Relaxed structures from a DFT study of an O vacancy holding one H in amorphous Ga-Zn oxide (Ga:Zn = 1:1)

They can include metastable forms and reference structures, such as a clean host or a free molecule. Learned potentials proposed many of the starting structures, and made any amorphous part.

A periodic cell (Ga36HO89Zn36, charge +1), relaxed in r2SCAN:
162
Lattice="12.65 0 0 0 12.65 0 0 0 12.65" pbc="T T T"
O 7.946 7.234 0.013
O 5.442 3.393 0.116
O 7.212 10.06 0.086
H 8.615 4.62 0.184
Zn 10.717 0.181 0.411
Ga 6.587 8.376 0.486
O 10.141 9.321 0.451
O 5.622 0.48 0.563
Ga 9.214 3.247 0.667
O 11.169 6.555 0.663
Ga 3.908 12.318 0.667
Ga 3.994 4.144 0.947
O 4.293 10.516 0.931
Zn 7.068 11.858 0.908
O 10.621 2.009 0.976
Zn 9.585 7.554 1.019
O 2.632 2.901 1.056
Ga 6.242 2.143 1.185
O 1.148 5.988 1.205
Zn 2.601 9.385 1.213
Zn 11.755 9.852 1.216
O 0.986 10.542 1.277
O 7.946 2.346 1.809
Ga 12.088 5.407 1.854
O 11.337 11.76 1.933
O 10.329 4.36 2.09
O 0.5 1.155 2.177
O 4.016 5.42 2.229
O 3.226 0.252 2.304
O 6.191 8.377 2.317
Ga 0.503 11.986 2.346
Ga 11.627 2.436 2.417
Ga 2.221 1.813 2.472
O 0.193 3.787 2.542
Ga 2.333 6.247 2.52
O 2.99 7.994 2.534
Zn 4.921 7.041 2.741
O 5.232 2.364 2.753
O 6.509 11.847 2.877
O 9.194 7.344 2.998
O 11.788 9.122 3.02
Zn 5.284 10.171 3.011
Zn 4.97 0.368 3.17
Ga 9.863 5.621 3.344
Zn 10.275 11.451 3.415
O 11.657 6.221 3.581
Zn 8.526 2.042 3.662
Zn 7.548 8.421 3.833
O 9.021 10.002 3.76
Ga 10.31 8.59 3.905
Zn 0.673 9.486 4.019
O 1.021 11.384 4.015
O 8.994 0.155 4.109
O 10.677 2.194 4.099
O 2.118 2.334 4.208
O 1.908 5.634 4.205
O 3.745 10.266 4.201
Zn 0.987 3.867 4.308
Ga 7.699 11.402 4.377
Ga 5.609 2.77 4.493
Zn 3.3 8.453 4.562
O 6.529 9.909 4.657
O 9.241 4.683 4.761
O 4.582 6.908 4.751
O 4.652 0.938 5.053
O 7.293 2.706 5.075
Zn 0.279 6.502 5.058
Zn 10.861 3.85 5.228
O 1.466 8.269 5.207
O 11.196 11.694 5.199
O 7.476 7.245 5.336
Ga 10.541 0.805 5.402
O 4.289 3.588 5.414
Zn 3.474 5.345 5.365
Ga 3.201 2.011 5.645
Zn 3.44 11.494 5.568
Ga 0.416 12.053 5.62
O 10.735 8.554 5.683
O 12.542 4.337 5.811
Zn 8.348 5.718 6.115
Ga 5.881 6.876 6.116
O 2.156 0.147 6.231
O 12.38 1.105 6.184
O 7.397 11.977 6.178
Zn 5.774 0.278 6.516
Zn 6.252 9.953 6.522
Zn 10.929 10.291 6.65
O 9.526 1.3 6.852
Zn 7.269 3.162 7.025
O 6.558 5.28 6.986
O 12.561 6.868 7.038
O 0.377 10.61 6.982
O 4.765 11.236 7.025
Zn 1.051 8.521 7.083
O 3.118 5.678 7.233
Ga 10.788 7.418 7.163
O 2.444 2.576 7.277
O 9.836 5.901 7.289
O 5.229 8.118 7.312
Ga 1.104 1.312 7.406
Ga 8.594 12.455 7.549
O 5.977 1.826 7.588
Zn 0.085 4.967 7.612
O 9.599 10.984 7.768
Zn 3.52 7.3 8.248
O 7.113 9.833 8.215
Ga 2.968 4.152 8.283
O 10.474 8.653 8.446
Zn 10.141 2.252 8.462
O 8.508 3.464 8.646
O 2.131 8.597 8.624
Ga 1.073 11.152 8.64
O 11.4 3.789 8.803
Zn 5.997 5.316 8.837
Ga 8.827 9.556 8.838
Ga 4.486 11.054 8.838
O 0.566 0.345 8.868
O 1.313 4.419 9.008
Zn 9.817 5.006 8.963
Ga 6.102 8.462 9.074
O 2.755 11.578 9.128
O 7.891 0.307 9.182
Ga 6.242 1.101 9.247
O 4.487 4.189 9.266
O 5.033 6.898 9.588
O 10.512 0.902 9.736
O 7.773 7.944 9.727
O 5.068 12.511 9.814
O 4.896 9.633 9.904
O 0.389 10.236 10.05
Zn 3.25 0.456 10.249
Ga 0.046 3.722 10.152
Zn 11.294 9.343 10.164
Ga 12.143 0.661 10.411
Ga 7.815 3.438 10.446
O 7.165 5.16 10.45
Ga 1.469 8.536 10.425
O 9.552 10.146 10.45
O 6.245 2.463 10.45
O 9.921 6.063 10.588
O 3.188 2.289 10.703
Zn 8.953 0.598 10.839
O 2.445 6.986 10.849
O 12.374 7.874 10.848
Ga 4.648 3.345 10.929
Ga 8.185 6.63 10.931
O 0.314 2.182 11.063
Ga 4.209 6.655 11.22
O 12.599 4.957 11.484
Ga 11.486 6.426 11.518
O 8.821 2.444 11.56
Zn 4.279 9.659 11.716
O 2.315 9.527 11.83
O 12.129 12.198 11.844
O 3.672 4.971 11.912
Zn 1.139 11.154 11.912
Zn 1.672 5.658 11.996
Zn 1.907 1.986 12.13
Ga 8.963 10.325 12.143
O 2.55 12.642 12.115
O 4.987 7.871 12.368
O 8.868 12.168 12.531

A periodic cell (Ga36HO89Zn36, charge +1), relaxed in HSE06:
162
Lattice="12.65 0 0 0 12.65 0 0 0 12.65" pbc="T T T"
O 7.941 7.23 0.019
O 5.431 3.386 0.115
O 7.221 10.051 0.095
H 8.616 4.617 0.173
Zn 10.724 0.173 0.413
Ga 6.587 8.373 0.491
O 10.142 9.318 0.452
O 5.63 0.48 0.577
Ga 9.215 3.244 0.673
O 11.17 6.544 0.653
Ga 3.917 12.318 0.668
Ga 3.988 4.14 0.94
O 4.292 10.521 0.914
Zn 7.068 11.847 0.909
O 10.621 2.005 0.983
Zn 9.589 7.55 1.015
O 2.63 2.896 1.06
Ga 6.246 2.149 1.181
O 1.141 5.972 1.212
Zn 2.608 9.396 1.21
Zn 11.748 9.846 1.236
O 0.985 10.542 1.279
O 7.944 2.352 1.811
Ga 12.077 5.402 1.854
O 11.338 11.758 1.942
O 10.314 4.374 2.084
O 0.507 1.141 2.189
O 4.009 5.419 2.213
O 3.241 0.255 2.3
O 6.186 8.368 2.319
Ga 11.636 2.412 2.415
Ga 0.499 11.974 2.352
Ga 2.226 1.802 2.47
O 0.171 3.779 2.539
Ga 2.332 6.245 2.513
O 2.986 7.987 2.529
Zn 4.918 7.031 2.749
O 5.25 2.368 2.754
O 6.508 11.839 2.886
O 9.201 7.351 3
O 11.778 9.121 3.034
Zn 5.296 10.164 3.036
Zn 4.983 0.383 3.165
Ga 9.859 5.629 3.338
Zn 10.276 11.456 3.428
O 11.654 6.216 3.572
Zn 8.519 2.034 3.665
Zn 7.545 8.418 3.83
O 9.02 10.007 3.761
Ga 10.299 8.598 3.912
Zn 0.658 9.483 4.037
O 1.008 11.377 4.02
O 8.994 0.154 4.115
O 10.688 2.179 4.097
O 2.129 2.337 4.199
O 1.911 5.634 4.195
O 3.753 10.254 4.214
Zn 0.995 3.868 4.288
Ga 7.704 11.401 4.381
Ga 5.612 2.779 4.489
Zn 3.286 8.442 4.554
O 6.545 9.91 4.667
O 9.255 4.701 4.761
O 4.582 6.905 4.756
O 4.659 0.949 5.051
O 7.291 2.723 5.073
Zn 0.274 6.488 5.054
Zn 10.869 3.841 5.193
O 1.46 8.264 5.213
O 11.197 11.698 5.209
O 7.46 7.234 5.322
Ga 10.552 0.805 5.411
O 4.29 3.592 5.399
Zn 3.471 5.348 5.364
Ga 3.209 2.019 5.633
Zn 3.446 11.486 5.578
Ga 0.417 12.048 5.626
O 10.718 8.559 5.687
O 12.542 4.347 5.788
Zn 8.349 5.729 6.107
Ga 5.88 6.87 6.119
O 2.156 0.137 6.222
O 12.392 1.099 6.185
O 7.404 11.984 6.178
Zn 5.779 0.283 6.51
Zn 6.254 9.954 6.53
Zn 10.922 10.296 6.662
O 9.541 1.29 6.858
Zn 7.242 3.177 7.032
O 6.558 5.281 6.992
O 12.539 6.866 7.034
O 0.377 10.612 6.989
O 4.774 11.24 7.027
Zn 1.038 8.508 7.089
O 3.128 5.673 7.234
Ga 10.776 7.427 7.163
O 2.457 2.562 7.268
O 9.808 5.931 7.308
O 5.24 8.107 7.318
Ga 1.121 1.299 7.398
Ga 8.595 12.458 7.549
O 5.979 1.821 7.592
Zn 0.064 4.959 7.598
O 9.594 10.991 7.778
O 7.125 9.817 8.213
Ga 2.968 4.147 8.272
Zn 3.525 7.297 8.255
O 10.474 8.669 8.437
Zn 10.129 2.255 8.474
O 2.121 8.578 8.627
Ga 1.071 11.158 8.643
O 8.502 3.464 8.66
O 11.392 3.801 8.799
Zn 5.989 5.322 8.848
Ga 8.83 9.561 8.845
Ga 4.485 11.06 8.835
O 0.566 0.349 8.862
O 1.307 4.396 8.974
Zn 9.805 5.011 8.964
Ga 6.105 8.464 9.078
O 2.756 11.586 9.109
O 7.89 0.315 9.178
Ga 6.246 1.107 9.249
O 4.478 4.191 9.266
O 5.029 6.904 9.598
O 7.764 7.946 9.743
O 10.517 0.917 9.753
O 5.073 12.514 9.802
O 4.901 9.642 9.893
O 0.394 10.238 10.047
Ga 0.045 3.731 10.135
Zn 11.299 9.342 10.153
Zn 3.265 0.451 10.255
Ga 12.15 0.674 10.407
O 6.238 2.473 10.443
Ga 1.466 8.535 10.427
Ga 7.81 3.44 10.456
O 7.172 5.162 10.45
O 9.551 10.131 10.458
O 9.915 6.072 10.589
O 3.195 2.287 10.704
Zn 8.948 0.601 10.84
Ga 4.643 3.349 10.925
Ga 8.181 6.631 10.938
O 2.448 6.995 10.867
O 12.374 7.876 10.85
O 0.321 2.196 11.046
Ga 4.207 6.657 11.227
O 12.605 4.972 11.453
Ga 11.482 6.427 11.51
O 8.802 2.44 11.571
Zn 4.276 9.652 11.705
O 2.314 9.527 11.825
O 12.145 12.218 11.84
O 3.678 4.973 11.912
Zn 1.148 11.16 11.916
Zn 1.666 5.669 12.002
Zn 1.912 1.987 12.121
Ga 8.966 10.319 12.147
O 2.566 12.645 12.115
O 4.995 7.873 12.362
O 8.876 12.157 12.527
